Relaxed structures from a DFT study of the aqueous cleavage of the Si-O bond of Si(OSiH3)2F-OSiH3 (a cluster model of SiO2) by HO2⁻ (keeping its O-O bond); 3 further explicit waters

They can include metastable forms and fragments. Learned potentials proposed many of the starting structures.

The reactants' complex (1 F, 16 H, 8 O and 4 Si atoms, charge -1, singlet), relaxed in B3LYP-D4 in a continuum of water:
29
pbc="F F F"
F -3.062 2.083 -0.224
Si -1.88 0.988 -0.118
O -2.35 -0.22 -1.069
Si -2.481 -1.86 -1.238
O -0.559 1.719 -0.673
Si 0.654 2.821 -0.482
O -1.818 0.617 1.446
Si -1.058 -0.245 2.637
O 0.367 -0.939 0.28
O 0.607 -2.376 0.415
O 2.642 -0.107 1.199
O 1.048 -0.609 -2.215
O 3.629 0.083 -1.399
H -3.784 -2.118 -1.896
H -1.392 -2.373 -2.094
H -2.461 -2.515 0.088
H 0.088 4.188 -0.577
H 1.291 2.638 0.842
H 1.639 2.607 -1.562
H -1.86 0.044 3.855
H 0.317 0.232 2.88
H -1.125 -1.707 2.419
H -0.081 -2.645 1.049
H 3.399 0.073 -0.441
H 2.501 0.741 1.643
H 1.717 -0.394 0.873
H 0.734 -0.722 -1.254
H 2.763 -0.124 -1.82
H 0.514 0.119 -2.563

The products' complex (1 F, 16 H, 8 O and 4 Si atoms, charge -1, singlet), relaxed in B3LYP-D4 in a continuum of water:
29
pbc="F F F"
F -1.169 1.004 -2.388
Si -1.148 0.773 -0.678
O 0.467 1.13 -0.584
Si 1.748 1.249 -1.601
O -1.567 -0.829 -0.815
Si -1.91 -1.836 -2.068
O 0.727 -1.207 1.761
Si 0.976 -2.462 0.711
O -2.317 0.365 1.763
O -1.046 0.645 1.137
O 0.489 2.446 2.597
O 2.699 0.651 2.376
O -2.359 1.905 -0.461
H 1.794 0.115 -2.556
H 1.706 2.523 -2.362
H 2.976 1.227 -0.768
H -2.264 -3.154 -1.489
H -3.061 -1.34 -2.863
H -0.739 -2.007 -2.963
H 2.097 -3.247 1.28
H -0.223 -3.328 0.597
H 1.355 -1.985 -0.642
H 3.151 0.852 1.542
H -0.126 1.883 2.077
H 1.322 1.928 2.578
H 0.009 -0.541 1.549
H 2.063 -0.066 2.147
H -2.877 1.082 1.404
H -2.77 2.223 -1.278

An intermediate (1 F, 16 H, 8 O and 4 Si atoms, charge -1, singlet), relaxed in B3LYP-D4 in a continuum of water:
29
pbc="F F F"
F 0.815 -2.097 -1.167
Si 0.443 -0.463 -0.76
O 1.782 -0.415 0.24
Si 2.462 0.77 1.152
O 0.612 -0.02 -2.366
Si 1.048 -0.787 -3.75
O 0.03 1.238 -0.369
Si 0.029 2.512 -1.407
O -1.402 1.77 1.82
O -2.418 0.772 1.571
O -0.879 -2.878 1.817
O -1.915 -1.001 3.5
O -1.017 -1.012 -0.144
H 3.694 0.191 1.746
H 1.575 1.208 2.257
H 2.849 1.951 0.341
H 1.041 0.233 -4.828
H 0.09 -1.862 -4.112
H 2.412 -1.364 -3.654
H 1.347 2.747 -2.048
H -1.009 2.4 -2.462
H -0.291 3.714 -0.59
H -2.269 0.124 2.322
H -1.456 -3.628 1.607
H -0.927 -2.281 1.027
H -1.578 -1.768 2.967
H -2.712 -1.328 3.945
H -0.78 1.607 1.055
H -1.572 -0.332 0.291

An intermediate (1 F, 16 H, 8 O and 4 Si atoms, charge -1, singlet), relaxed in B3LYP-D4 in a continuum of water:
29
pbc="F F F"
F 0.227 -1.684 -1.612
Si 0.435 -0.88 -0.055
O -1.019 -0.099 -0.264
Si -2.174 -0.128 -1.431
O 1.856 -0.209 -0.605
Si 2.659 -0.245 -2.04
O 0.422 -2.357 0.711
Si 0.177 -3.9 0.201
O 0.776 -0.002 1.464
O -0.242 -0.189 2.472
O -2.128 1.751 2.089
O 1.496 2.569 1.207
O -0.919 3.472 0.333
H -1.65 0.341 -2.737
H -2.759 -1.482 -1.598
H -3.249 0.798 -0.997
H 3.86 0.611 -1.88
H 1.834 0.301 -3.145
H 3.102 -1.617 -2.389
H -1.148 -4.065 -0.445
H 1.237 -4.348 -0.735
H 0.222 -4.763 1.408
H -0.901 0.531 2.279
H 1.666 2.921 2.094
H -1.76 2.397 1.434
H -0.001 3.194 0.587
H 1.254 1.612 1.347
H -2.255 2.264 2.901
H -1.018 3.205 -0.594
